Relaxed structures from a DFT study of these cases:
- a 2-atom Nb cluster on Si(111), with one H on each top Si atom
- a single Nb adatom on Si(111), with one H on each top Si atom
- a 3-atom Nb cluster on Si(111), with one H on each top Si atom

They can include metastable forms and reference structures, such as a clean host or a free molecule. Learned potentials proposed many of the starting structures, and made any amorphous part.

A slab (H18NbSi54, net moment 1 μB), relaxed in r2SCAN+rVV10 with the first 27 atoms held:
73
Lattice="11.531 0 0 -5.7655 9.9861 0 0 0 28.5" pbc="T T F"
H 1.922 1.11 2
H 5.766 1.11 2
H 9.609 1.11 2
H 0 4.438 2
H 3.844 4.438 2
H 7.687 4.438 2
H -1.922 7.767 2
H 1.922 7.767 2
H 5.766 7.767 2
Si 1.922 1.11 3.496
Si 5.766 1.11 3.496
Si 9.609 1.11 3.496
Si 0 4.438 3.496
Si 3.844 4.438 3.496
Si 7.687 4.438 3.496
Si -1.922 7.767 3.496
Si 1.922 7.767 3.496
Si 5.766 7.767 3.496
Si 0 0 4.28
Si 3.844 0 4.28
Si 7.687 0 4.28
Si -1.922 3.329 4.28
Si 1.922 3.329 4.28
Si 5.766 3.329 4.28
Si -3.844 6.657 4.28
Si 0 6.657 4.28
Si 3.844 6.657 4.28
Si -0.002 0.003 6.638
Si 3.842 0.004 6.63
Si 7.68 -0.001 6.646
Si -1.925 3.338 6.638
Si 1.92 3.334 6.635
Si 5.764 3.327 6.63
Si -3.835 6.665 6.618
Si -0.001 6.663 6.631
Si 3.84 6.665 6.632
Si -0.006 2.226 7.425
Si 3.838 2.224 7.433
Si 7.684 2.226 7.44
Si -1.924 5.562 7.421
Si 1.918 5.555 7.431
Si 5.771 5.556 7.381
Si -3.844 8.878 7.411
Si -0.016 8.876 7.443
Si 3.841 8.882 7.445
Si 5.709 5.531 9.699
Si -3.765 8.892 9.747
Si 0.001 2.24 9.779
Si 3.826 2.226 9.792
Si 7.673 2.178 9.807
Si -1.866 5.645 9.759
Si 1.911 5.552 9.79
Si -0.034 8.87 9.804
Si 3.778 8.913 9.817
Si 7.715 4.433 10.384
Si 5.743 7.81 10.4
Si 1.906 1.108 10.555
Si 5.734 1.106 10.578
Si 9.622 1.142 10.588
Si 3.823 4.443 10.558
Si -0.018 4.46 10.557
Si 1.883 7.762 10.584
Si -1.872 7.82 10.832
Nb 7.595 6.614 11.478
H 1.896 1.098 12.049
H 7.852 4.722 12.001
H 6.126 7.827 12.01
H 5.734 1.117 12.072
H 9.619 1.146 12.082
H -0.026 4.457 12.051
H 3.867 4.471 12.05
H 1.887 7.763 12.078
H 7.339 6.433 13.222

A slab (H18NbSi54, net moment 1 μB), relaxed in r2SCAN+rVV10 with the first 27 atoms held:
73
Lattice="11.531 0 0 -5.7655 9.9861 0 0 0 28.5" pbc="T T F"
H 1.922 1.11 2
H 5.766 1.11 2
H 9.609 1.11 2
H 0 4.438 2
H 3.844 4.438 2
H 7.687 4.438 2
H -1.922 7.767 2
H 1.922 7.767 2
H 5.766 7.767 2
Si 1.922 1.11 3.496
Si 5.766 1.11 3.496
Si 9.609 1.11 3.496
Si 0 4.438 3.496
Si 3.844 4.438 3.496
Si 7.687 4.438 3.496
Si -1.922 7.767 3.496
Si 1.922 7.767 3.496
Si 5.766 7.767 3.496
Si 0 0 4.28
Si 3.844 0 4.28
Si 7.687 0 4.28
Si -1.922 3.329 4.28
Si 1.922 3.329 4.28
Si 5.766 3.329 4.28
Si -3.844 6.657 4.28
Si 0 6.657 4.28
Si 3.844 6.657 4.28
Si 3.84 0.002 6.637
Si 11.523 0.004 6.64
Si -1.897 3.347 6.619
Si 1.913 3.323 6.643
Si 5.724 3.348 6.621
Si -3.848 6.663 6.638
Si 0.002 6.665 6.638
Si 3.845 6.667 6.645
Si 1.918 9.951 6.618
Si 7.675 2.225 7.242
Si 1.921 5.549 7.425
Si -1.926 5.559 7.435
Si -3.851 8.884 7.436
Si -0.011 8.884 7.45
Si -0.01 2.217 7.46
Si 3.831 2.213 7.452
Si 5.766 5.556 7.455
Si 3.842 8.886 7.463
Si 7.718 2.145 9.524
Si -0.066 2.216 9.828
Si 3.861 2.206 9.816
Si -1.914 5.549 9.797
Si 5.756 5.543 9.829
Si 1.921 5.552 9.775
Si -3.848 8.886 9.793
Si 0.023 8.923 9.812
Si 3.818 8.928 9.831
Si 7.698 4.326 10.423
Si 1.895 1.122 10.565
Si 5.835 1.169 10.619
Si 0.005 4.443 10.561
Si 3.823 4.43 10.568
Si -1.919 7.789 10.563
Si 1.917 7.764 10.564
Si 5.754 7.79 10.572
Si 9.518 1.16 10.684
H 6.137 2.97 11.642
H 7.996 4.046 11.987
H 1.903 1.101 12.061
H 0.004 4.471 12.057
H 3.792 4.454 12.063
H 1.905 7.743 12.06
H -1.94 7.785 12.059
H 5.772 7.792 12.067
Nb 7.598 2.148 12.211
H 7.757 1.748 13.977

A slab (H18NbSi54, net moment 1 μB), relaxed in r2SCAN+rVV10 with the first 27 atoms held:
73
Lattice="11.531 0 0 -5.7655 9.9861 0 0 0 28.5" pbc="T T F"
H 1.922 1.11 2
H 5.766 1.11 2
H 9.609 1.11 2
H 0 4.438 2
H 3.844 4.438 2
H 7.687 4.438 2
H -1.922 7.767 2
H 1.922 7.767 2
H 5.766 7.767 2
Si 1.922 1.11 3.496
Si 5.766 1.11 3.496
Si 9.609 1.11 3.496
Si 0 4.438 3.496
Si 3.844 4.438 3.496
Si 7.687 4.438 3.496
Si -1.922 7.767 3.496
Si 1.922 7.767 3.496
Si 5.766 7.767 3.496
Si 0 0 4.28
Si 3.844 0 4.28
Si 7.687 0 4.28
Si -1.922 3.329 4.28
Si 1.922 3.329 4.28
Si 5.766 3.329 4.28
Si -3.844 6.657 4.28
Si 0 6.657 4.28
Si 3.844 6.657 4.28
Si 0.004 -0.001 6.633
Si 3.85 0.003 6.626
Si -1.92 3.331 6.633
Si 1.925 3.33 6.631
Si 5.768 3.325 6.626
Si -3.832 6.663 6.615
Si 0.005 6.661 6.626
Si 3.842 6.66 6.627
Si 1.921 9.984 6.642
Si 0.002 2.22 7.413
Si 3.846 2.22 7.419
Si 7.69 2.222 7.428
Si 1.924 5.549 7.419
Si -1.919 5.556 7.4
Si 5.776 5.552 7.37
Si -3.834 8.875 7.399
Si -0.007 8.872 7.433
Si 3.849 8.876 7.432
Si 5.712 5.523 9.684
Si -1.867 5.617 9.732
Si -3.76 8.889 9.73
Si 0.014 2.228 9.762
Si 3.836 2.219 9.774
Si 7.682 2.164 9.796
Si 1.918 5.543 9.774
Si -0.019 8.867 9.794
Si 3.792 8.902 9.801
Si 7.714 4.418 10.371
Si 5.76 7.804 10.376
Si 1.923 1.096 10.532
Si -0.009 4.447 10.532
Si 3.834 4.433 10.532
Si 5.738 1.1 10.561
Si 9.64 1.131 10.563
Si 1.898 7.749 10.562
Si -1.859 7.806 10.806
Nb 7.605 6.608 11.447
H 1.916 1.086 12.025
H -0.02 4.445 12.026
H 3.879 4.46 12.024
H 7.877 4.724 11.982
H 6.123 7.798 11.99
H 5.747 1.106 12.055
H 9.636 1.132 12.057
H 1.905 7.751 12.056
H 7.291 6.42 13.181

A slab (H18NbSi54), relaxed in PBEsol with the first 27 atoms held:
73
Lattice="11.531 0 0 -5.7655 9.9861 0 0 0 28.5" pbc="T T F"
H 1.922 1.11 2
H 5.766 1.11 2
H 9.609 1.11 2
H 0 4.438 2
H 3.844 4.438 2
H 7.687 4.438 2
H -1.922 7.767 2
H 1.922 7.767 2
H 5.766 7.767 2
Si 1.922 1.11 3.496
Si 5.766 1.11 3.496
Si 9.609 1.11 3.496
Si 0 4.438 3.496
Si 3.844 4.438 3.496
Si 7.687 4.438 3.496
Si -1.922 7.767 3.496
Si 1.922 7.767 3.496
Si 5.766 7.767 3.496
Si 0 0 4.28
Si 3.844 0 4.28
Si 7.687 0 4.28
Si -1.922 3.329 4.28
Si 1.922 3.329 4.28
Si 5.766 3.329 4.28
Si -3.844 6.657 4.28
Si 0 6.657 4.28
Si 3.844 6.657 4.28
Si 0.002 0.002 6.631
Si 3.843 0.004 6.623
Si -1.919 3.33 6.631
Si 1.927 3.332 6.628
Si 5.767 3.322 6.621
Si -3.83 6.665 6.615
Si 0.003 6.655 6.623
Si 3.839 6.662 6.622
Si 1.917 9.983 6.639
Si 0.003 2.221 7.409
Si 3.845 2.22 7.413
Si 7.691 2.222 7.424
Si 1.924 5.548 7.413
Si -1.918 5.551 7.401
Si 5.773 5.552 7.35
Si -3.839 8.878 7.4
Si -0.015 8.868 7.418
Si 3.848 8.877 7.425
Si 5.72 5.524 9.66
Si -1.84 5.627 9.73
Si -3.735 8.907 9.73
Si 0.016 2.228 9.755
Si 3.832 2.225 9.762
Si 7.68 2.152 9.789
Si 1.921 5.535 9.762
Si -0.015 8.868 9.775
Si 3.782 8.905 9.79
Si 7.722 4.412 10.345
Si 5.76 7.812 10.345
Si 1.925 1.101 10.528
Si 5.724 1.101 10.55
Si -0.005 4.445 10.528
Si 3.845 4.439 10.516
Si 9.645 1.132 10.556
Si 1.893 7.735 10.55
Si -1.841 7.814 10.818
Nb 7.634 6.627 11.341
H 1.92 1.095 12.033
H -0.013 4.444 12.033
H 3.89 4.465 12.02
H 7.856 4.793 11.974
H 6.159 7.737 11.975
H 5.736 1.099 12.055
H 9.635 1.126 12.062
H 1.897 7.747 12.056
H 7.423 6.506 13.098

A slab (H18NbSi54), relaxed in rev-vdW-DF2 with the first 27 atoms held:
73
Lattice="11.531 0 0 -5.7655 9.9861 0 0 0 28.5" pbc="T T F"
H 1.922 1.11 2
H 5.766 1.11 2
H 9.609 1.11 2
H 0 4.438 2
H 3.844 4.438 2
H 7.687 4.438 2
H -1.922 7.767 2
H 1.922 7.767 2
H 5.766 7.767 2
Si 1.922 1.11 3.496
Si 5.766 1.11 3.496
Si 9.609 1.11 3.496
Si 0 4.438 3.496
Si 3.844 4.438 3.496
Si 7.687 4.438 3.496
Si -1.922 7.767 3.496
Si 1.922 7.767 3.496
Si 5.766 7.767 3.496
Si 0 0 4.28
Si 3.844 0 4.28
Si 7.687 0 4.28
Si -1.922 3.329 4.28
Si 1.922 3.329 4.28
Si 5.766 3.329 4.28
Si -3.844 6.657 4.28
Si 0 6.657 4.28
Si 3.844 6.657 4.28
Si 0.002 0.001 6.643
Si 3.845 0.003 6.634
Si -1.92 3.33 6.643
Si 1.926 3.331 6.639
Si 5.767 3.323 6.633
Si -3.83 6.665 6.625
Si 0.003 6.657 6.634
Si 3.84 6.662 6.633
Si 1.914 9.982 6.648
Si 0.002 2.22 7.431
Si 3.845 2.22 7.436
Si 7.69 2.219 7.445
Si 1.923 5.548 7.436
Si -1.918 5.554 7.423
Si 5.775 5.553 7.377
Si -3.837 8.877 7.423
Si -0.015 8.868 7.444
Si 3.845 8.879 7.445
Si 5.719 5.521 9.697
Si 0.01 2.225 9.787
Si 3.831 2.221 9.796
Si 7.679 2.152 9.819
Si 1.918 5.536 9.797
Si -1.847 5.625 9.763
Si -3.739 8.903 9.763
Si -0.019 8.865 9.813
Si 3.781 8.902 9.819
Si 7.722 4.412 10.392
Si 5.761 7.81 10.391
Si 1.921 1.099 10.57
Si 5.726 1.1 10.594
Si 9.639 1.127 10.599
Si -0.01 4.443 10.57
Si 3.841 4.436 10.561
Si 1.894 7.738 10.594
Si -1.847 7.81 10.877
Nb 7.623 6.62 11.444
H 7.869 4.741 12.017
H 6.119 7.773 12.017
H 1.914 1.093 12.074
H 5.738 1.102 12.098
H 9.633 1.123 12.104
H -0.018 4.44 12.074
H 3.886 4.463 12.063
H 1.901 7.747 12.098
H 7.41 6.497 13.209

A slab (H18Nb2Si54), relaxed in r2SCAN+rVV10 with the first 27 atoms held:
74
Lattice="11.531 0 0 -5.7655 9.9861 0 0 0 28.5" pbc="T T F"
H 1.922 1.11 2
H 5.766 1.11 2
H 9.609 1.11 2
H 0 4.438 2
H 3.844 4.438 2
H 7.687 4.438 2
H -1.922 7.767 2
H 1.922 7.767 2
H 5.766 7.767 2
Si 1.922 1.11 3.496
Si 5.766 1.11 3.496
Si 9.609 1.11 3.496
Si 0 4.438 3.496
Si 3.844 4.438 3.496
Si 7.687 4.438 3.496
Si -1.922 7.767 3.496
Si 1.922 7.767 3.496
Si 5.766 7.767 3.496
Si 0 0 4.28
Si 3.844 0 4.28
Si 7.687 0 4.28
Si -1.922 3.329 4.28
Si 1.922 3.329 4.28
Si 5.766 3.329 4.28
Si -3.844 6.657 4.28
Si 0 6.657 4.28
Si 3.844 6.657 4.28
Si 3.84 0.006 6.638
Si 11.523 0.004 6.634
Si -1.902 3.345 6.622
Si 1.929 3.328 6.636
Si 5.756 3.328 6.638
Si -0.001 6.67 6.635
Si 3.841 6.655 6.635
Si 7.68 6.665 6.639
Si 1.911 9.96 6.621
Si 7.707 2.209 7.338
Si 0 2.226 7.423
Si 1.914 5.55 7.423
Si 5.761 5.55 7.442
Si -1.926 5.561 7.429
Si -3.853 8.887 7.434
Si 3.835 8.876 7.422
Si 3.841 2.217 7.458
Si -0.015 8.883 7.452
Si 7.577 2.167 9.651
Si -0.056 2.234 9.776
Si 3.868 2.202 9.823
Si -1.926 5.566 9.789
Si 1.904 5.561 9.775
Si 5.72 5.574 9.811
Si -3.865 8.9 9.793
Si -0.011 8.94 9.813
Si 3.79 8.923 9.775
Si 7.661 4.402 10.418
Si 1.884 1.144 10.544
Si -0.013 4.447 10.548
Si 1.892 7.779 10.548
Si 5.72 7.816 10.544
Si 9.568 1.139 10.648
Si 3.806 4.432 10.558
Si -1.937 7.795 10.559
Si 5.747 1.119 10.745
H 1.851 1.129 12.046
H 7.688 4.242 11.985
H -0.007 4.451 12.045
H 1.923 7.759 12.046
H 5.709 7.833 12.048
H 3.802 4.459 12.057
H -1.956 7.781 12.057
Nb 7.665 2.17 12.296
H 7.689 0.435 13.191
Nb 9.455 0.995 13.151
H 9.177 2.791 13.478

A slab (H18Nb2Si54), relaxed in r2SCAN+rVV10 with the first 27 atoms held:
74
Lattice="11.531 0 0 -5.7655 9.9861 0 0 0 28.5" pbc="T T F"
H 1.922 1.11 2
H 5.766 1.11 2
H 9.609 1.11 2
H 0 4.438 2
H 3.844 4.438 2
H 7.687 4.438 2
H -1.922 7.767 2
H 1.922 7.767 2
H 5.766 7.767 2
Si 1.922 1.11 3.496
Si 5.766 1.11 3.496
Si 9.609 1.11 3.496
Si 0 4.438 3.496
Si 3.844 4.438 3.496
Si 7.687 4.438 3.496
Si -1.922 7.767 3.496
Si 1.922 7.767 3.496
Si 5.766 7.767 3.496
Si 0 0 4.28
Si 3.844 0 4.28
Si 7.687 0 4.28
Si -1.922 3.329 4.28
Si 1.922 3.329 4.28
Si 5.766 3.329 4.28
Si -3.844 6.657 4.28
Si 0 6.657 4.28
Si 3.844 6.657 4.28
Si 3.841 0.006 6.646
Si 1.934 3.336 6.633
Si 5.737 3.335 6.633
Si -1.922 3.361 6.619
Si 3.829 6.644 6.635
Si -3.846 6.665 6.641
Si 0.001 6.66 6.639
Si 1.921 9.968 6.628
Si 5.756 9.971 6.626
Si -0.004 2.219 7.341
Si 7.677 2.224 7.33
Si 5.759 5.554 7.43
Si -3.852 8.887 7.438
Si -0.006 8.881 7.444
Si 3.837 8.86 7.429
Si 3.834 2.214 7.485
Si 1.908 5.545 7.46
Si -1.925 5.571 7.452
Si 7.719 2.242 9.655
Si -0.02 2.352 9.654
Si 1.855 5.491 9.824
Si 5.752 5.547 9.789
Si -1.858 5.568 9.816
Si -3.87 8.903 9.8
Si 0.013 8.874 9.81
Si 3.831 8.851 9.783
Si 3.838 2.232 9.881
Si 9.631 1.119 10.428
Si 5.834 1.131 10.537
Si 1.82 1.159 10.529
Si 7.714 4.444 10.454
Si 3.825 4.469 10.586
Si 1.917 7.731 10.569
Si -1.943 7.8 10.568
Si 5.755 7.767 10.561
Si -0.034 4.438 10.777
H 1.588 1.196 12.048
H 7.604 4.264 12.014
H 6.077 1.184 12.052
H 3.85 4.494 12.083
H -1.948 7.804 12.065
H 1.918 7.769 12.065
H 5.747 7.767 12.057
Nb -0.68 2.369 12.319
Nb 8.376 2.367 12.326
H -1.928 3.501 13.151
H 9.543 1.247 13.36

A slab (H18Nb2Si54), relaxed in r2SCAN+rVV10 with the first 27 atoms held:
74
Lattice="11.531 0 0 -5.7655 9.9861 0 0 0 28.5" pbc="T T F"
H 1.922 1.11 2
H 5.766 1.11 2
H 9.609 1.11 2
H 0 4.438 2
H 3.844 4.438 2
H 7.687 4.438 2
H -1.922 7.767 2
H 1.922 7.767 2
H 5.766 7.767 2
Si 1.922 1.11 3.496
Si 5.766 1.11 3.496
Si 9.609 1.11 3.496
Si 0 4.438 3.496
Si 3.844 4.438 3.496
Si 7.687 4.438 3.496
Si -1.922 7.767 3.496
Si 1.922 7.767 3.496
Si 5.766 7.767 3.496
Si 0 0 4.28
Si 3.844 0 4.28
Si 7.687 0 4.28
Si -1.922 3.329 4.28
Si 1.922 3.329 4.28
Si 5.766 3.329 4.28
Si -3.844 6.657 4.28
Si 0 6.657 4.28
Si 3.844 6.657 4.28
Si 0.018 0.016 6.62
Si -1.902 3.336 6.621
Si 1.932 3.346 6.628
Si 5.747 3.352 6.629
Si 3.85 6.642 6.632
Si 0.004 6.652 6.636
Si 7.685 6.654 6.643
Si -1.922 9.982 6.637
Si 1.894 9.97 6.613
Si 7.681 2.222 7.308
Si 3.847 8.884 7.321
Si 0.022 2.232 7.406
Si 3.842 2.218 7.418
Si -1.922 5.545 7.429
Si 1.927 5.558 7.447
Si -3.847 8.875 7.424
Si -0.015 8.863 7.443
Si 5.773 5.557 7.483
Si 7.689 2.169 9.619
Si 3.729 8.818 9.618
Si 0.042 2.243 9.752
Si 3.851 2.223 9.774
Si -1.91 5.524 9.79
Si 1.941 5.614 9.808
Si 0.015 8.799 9.804
Si -3.87 8.88 9.781
Si 5.763 5.537 9.881
Si 5.789 1.071 10.418
Si 9.644 1.099 10.373
Si 1.933 1.111 10.537
Si 7.721 4.347 10.513
Si 0.035 4.45 10.541
Si -1.955 7.749 10.542
Si 5.68 7.829 10.496
Si 3.818 4.428 10.567
Si 1.914 7.782 10.734
H 1.921 1.118 12.033
H 5.92 1.258 11.979
H 7.819 4.08 12.025
H 0.009 4.421 12.037
H -1.96 7.748 12.039
H 5.512 8.064 12.014
H 3.804 4.39 12.064
Nb 7.942 1.544 12.23
Nb 3.435 9.353 12.196
H 1.789 9.856 12.953
H 9.462 1.04 13.292

A slab (H18Nb2Si54), relaxed in r2SCAN+rVV10 with the first 27 atoms held:
74
Lattice="11.531 0 0 -5.7655 9.9861 0 0 0 28.5" pbc="T T F"
H 1.922 1.11 2
H 5.766 1.11 2
H 9.609 1.11 2
H 0 4.438 2
H 3.844 4.438 2
H 7.687 4.438 2
H -1.922 7.767 2
H 1.922 7.767 2
H 5.766 7.767 2
Si 1.922 1.11 3.496
Si 5.766 1.11 3.496
Si 9.609 1.11 3.496
Si 0 4.438 3.496
Si 3.844 4.438 3.496
Si 7.687 4.438 3.496
Si -1.922 7.767 3.496
Si 1.922 7.767 3.496
Si 5.766 7.767 3.496
Si 0 0 4.28
Si 3.844 0 4.28
Si 7.687 0 4.28
Si -1.922 3.329 4.28
Si 1.922 3.329 4.28
Si 5.766 3.329 4.28
Si -3.844 6.657 4.28
Si 0 6.657 4.28
Si 3.844 6.657 4.28
Si 7.69 0.004 6.643
Si 5.78 3.33 6.634
Si 9.579 3.333 6.631
Si 1.919 3.364 6.612
Si 7.678 6.637 6.627
Si 0.002 6.66 6.637
Si 3.851 6.658 6.636
Si -1.927 9.961 6.62
Si 5.77 9.965 6.621
Si -0.006 2.223 7.309
Si 3.833 2.212 7.319
Si -1.921 5.549 7.42
Si 5.759 5.538 7.447
Si 1.927 5.569 7.441
Si -3.844 8.85 7.403
Si 0 8.88 7.424
Si 3.846 8.879 7.43
Si 7.682 2.207 7.486
Si 0.046 2.244 9.618
Si 3.841 2.347 9.616
Si -3.838 8.826 9.749
Si -1.919 5.539 9.776
Si 5.722 5.502 9.809
Si 1.996 5.574 9.801
Si -0.015 8.896 9.782
Si 3.873 8.88 9.792
Si 7.697 2.227 9.885
Si 1.945 1.078 10.384
Si 0.048 4.437 10.413
Si 9.709 1.128 10.515
Si 5.669 1.151 10.497
Si 5.777 7.735 10.542
Si -1.916 7.755 10.538
Si 1.924 7.804 10.542
Si 7.685 4.466 10.569
Si 3.83 4.439 10.726
H 5.366 1.178 12.015
H 9.994 1.177 12.027
H -0.039 4.235 11.98
H -1.931 7.766 12.034
H 1.92 7.807 12.039
H 5.791 7.772 12.038
H 7.709 4.498 12.066
Nb 0.712 2.345 12.222
Nb 3.232 2.337 12.183
H 1.977 3.537 12.899
H 1.917 1.32 13.32

A slab (H18Nb2Si54), relaxed in PBEsol with the first 27 atoms held:
74
Lattice="11.531 0 0 -5.7655 9.9861 0 0 0 28.5" pbc="T T F"
H 1.922 1.11 2
H 5.766 1.11 2
H 9.609 1.11 2
H 0 4.438 2
H 3.844 4.438 2
H 7.687 4.438 2
H -1.922 7.767 2
H 1.922 7.767 2
H 5.766 7.767 2
Si 1.922 1.11 3.496
Si 5.766 1.11 3.496
Si 9.609 1.11 3.496
Si 0 4.438 3.496
Si 3.844 4.438 3.496
Si 7.687 4.438 3.496
Si -1.922 7.767 3.496
Si 1.922 7.767 3.496
Si 5.766 7.767 3.496
Si 0 0 4.28
Si 3.844 0 4.28
Si 7.687 0 4.28
Si -1.922 3.329 4.28
Si 1.922 3.329 4.28
Si 5.766 3.329 4.28
Si -3.844 6.657 4.28
Si 0 6.657 4.28
Si 3.844 6.657 4.28
Si 7.689 0.002 6.643
Si 5.789 3.324 6.635
Si 9.576 3.325 6.636
Si 1.922 3.379 6.604
Si 7.679 6.625 6.621
Si -0.003 6.66 6.631
Si 3.856 6.66 6.63
Si -1.932 9.95 6.618
Si 5.771 9.946 6.615
Si 0.01 2.212 7.268
Si 3.827 2.213 7.286
Si -1.918 5.54 7.415
Si 5.757 5.53 7.441
Si 1.929 5.58 7.423
Si -3.845 8.831 7.38
Si -0.002 8.879 7.417
Si 3.845 8.877 7.428
Si 7.684 2.197 7.51
Si 0.036 2.244 9.559
Si 3.853 2.387 9.57
Si -3.852 8.782 9.719
Si -1.919 5.535 9.765
Si 5.712 5.487 9.795
Si 1.996 5.596 9.77
Si -0.03 8.905 9.771
Si 3.873 8.883 9.788
Si 7.702 2.223 9.92
Si 1.968 1.032 10.332
Si 0.055 4.432 10.337
Si 9.741 1.128 10.511
Si 5.64 1.16 10.483
Si 5.764 7.717 10.529
Si -1.919 7.75 10.526
Si 1.914 7.819 10.527
Si 7.682 4.473 10.563
Si 3.811 4.453 10.712
H 0.02 4.193 11.938
H 5.234 1.173 12.004
H 10.165 1.176 12.022
H -1.943 7.766 12.032
H 1.911 7.804 12.035
H 5.797 7.756 12.035
Nb 3.203 2.321 12.063
Nb 0.692 2.352 12.067
H 7.706 4.526 12.071
H 1.964 3.569 12.688
H 1.89 1.358 13.223

A slab (H18Nb2Si54, net moment 2 μB), relaxed in rev-vdW-DF2 with the first 27 atoms held:
74
Lattice="11.531 0 0 -5.7655 9.9861 0 0 0 28.5" pbc="T T F"
H 1.922 1.11 2
H 5.766 1.11 2
H 9.609 1.11 2
H 0 4.438 2
H 3.844 4.438 2
H 7.687 4.438 2
H -1.922 7.767 2
H 1.922 7.767 2
H 5.766 7.767 2
Si 1.922 1.11 3.496
Si 5.766 1.11 3.496
Si 9.609 1.11 3.496
Si 0 4.438 3.496
Si 3.844 4.438 3.496
Si 7.687 4.438 3.496
Si -1.922 7.767 3.496
Si 1.922 7.767 3.496
Si 5.766 7.767 3.496
Si 0 0 4.28
Si 3.844 0 4.28
Si 7.687 0 4.28
Si -1.922 3.329 4.28
Si 1.922 3.329 4.28
Si 5.766 3.329 4.28
Si -3.844 6.657 4.28
Si 0 6.657 4.28
Si 3.844 6.657 4.28
Si 5.78 3.331 6.642
Si 9.584 3.33 6.643
Si 1.92 3.368 6.622
Si 7.679 6.635 6.635
Si -0.001 6.661 6.642
Si 3.854 6.66 6.641
Si -1.929 9.964 6.631
Si 5.77 9.962 6.63
Si 7.688 0.004 6.65
Si 0.002 2.219 7.334
Si 3.832 2.219 7.34
Si -1.92 5.546 7.438
Si 1.928 5.576 7.447
Si -3.844 8.847 7.418
Si -0.002 8.881 7.439
Si 3.845 8.878 7.446
Si 7.682 2.208 7.499
Si 5.759 5.538 7.466
Si 3.831 2.351 9.649
Si 0.04 2.232 9.655
Si -1.919 5.533 9.802
Si 5.715 5.497 9.836
Si 1.999 5.579 9.807
Si -3.843 8.817 9.77
Si -0.02 8.894 9.802
Si 3.868 8.878 9.813
Si 7.691 2.224 9.903
Si 0.057 4.436 10.434
Si 1.959 1.065 10.453
Si 5.664 1.148 10.525
Si 9.695 1.123 10.551
Si 7.682 4.462 10.601
Si 5.771 7.73 10.572
Si -1.918 7.75 10.569
Si 1.919 7.804 10.568
Si 3.816 4.45 10.778
H -0.018 4.263 12.025
H 5.393 1.177 12.052
H 9.957 1.171 12.071
H 7.708 4.491 12.108
H -1.933 7.763 12.075
H 1.916 7.798 12.075
H 5.787 7.769 12.078
Nb 3.181 2.374 12.239
Nb 0.723 2.403 12.259
H 1.969 3.618 12.948
H 1.896 1.402 13.441

A slab (H18Nb3Si54, net moment 1 μB), relaxed in r2SCAN+rVV10 with the first 27 atoms held:
75
Lattice="11.531 0 0 -5.7655 9.9861 0 0 0 28.5" pbc="T T F"
H 1.922 1.11 2
H 5.766 1.11 2
H 9.609 1.11 2
H 0 4.438 2
H 3.844 4.438 2
H 7.687 4.438 2
H -1.922 7.767 2
H 1.922 7.767 2
H 5.766 7.767 2
Si 1.922 1.11 3.496
Si 5.766 1.11 3.496
Si 9.609 1.11 3.496
Si 0 4.438 3.496
Si 3.844 4.438 3.496
Si 7.687 4.438 3.496
Si -1.922 7.767 3.496
Si 1.922 7.767 3.496
Si 5.766 7.767 3.496
Si 0 0 4.28
Si 3.844 0 4.28
Si 7.687 0 4.28
Si -1.922 3.329 4.28
Si 1.922 3.329 4.28
Si 5.766 3.329 4.28
Si -3.844 6.657 4.28
Si 0 6.657 4.28
Si 3.844 6.657 4.28
Si 3.85 0.009 6.634
Si 7.684 0.002 6.629
Si 11.516 0.009 6.635
Si 1.918 3.331 6.644
Si 5.761 3.319 6.634
Si 9.606 3.32 6.635
Si 0.006 6.665 6.635
Si 3.829 6.666 6.635
Si 7.683 6.66 6.624
Si 7.681 2.216 7.432
Si -1.923 5.549 7.386
Si 5.754 5.548 7.383
Si -3.849 8.887 7.382
Si -0.001 8.883 7.432
Si 3.833 8.883 7.435
Si -0.004 2.224 7.45
Si 3.834 2.224 7.455
Si 1.915 5.549 7.45
Si -1.957 5.568 9.734
Si 5.791 5.578 9.73
Si -3.857 8.839 9.729
Si -0.018 2.218 9.818
Si 3.841 2.221 9.827
Si 7.681 2.233 9.787
Si 1.914 5.564 9.818
Si -0.015 8.875 9.787
Si 3.835 8.882 9.792
Si 1.904 1.07 10.542
Si -0.039 4.461 10.546
Si 3.869 4.473 10.543
Si 5.765 1.11 10.573
Si 9.586 1.111 10.572
Si 7.676 4.426 10.597
Si -1.917 7.783 10.595
Si 1.909 7.786 10.572
Si 5.736 7.784 10.606
H 1.891 0.968 12.054
H 5.771 1.107 12.069
H 9.578 1.11 12.068
H -0.123 4.51 12.057
H 3.949 4.535 12.054
H 1.906 7.794 12.068
Nb -2.624 5.954 12.432
Nb 6.461 5.957 12.447
Nb -3.849 8.072 12.446
H 7.694 5.021 13.672
H -2.421 7.474 13.671
H 6.289 7.467 13.7
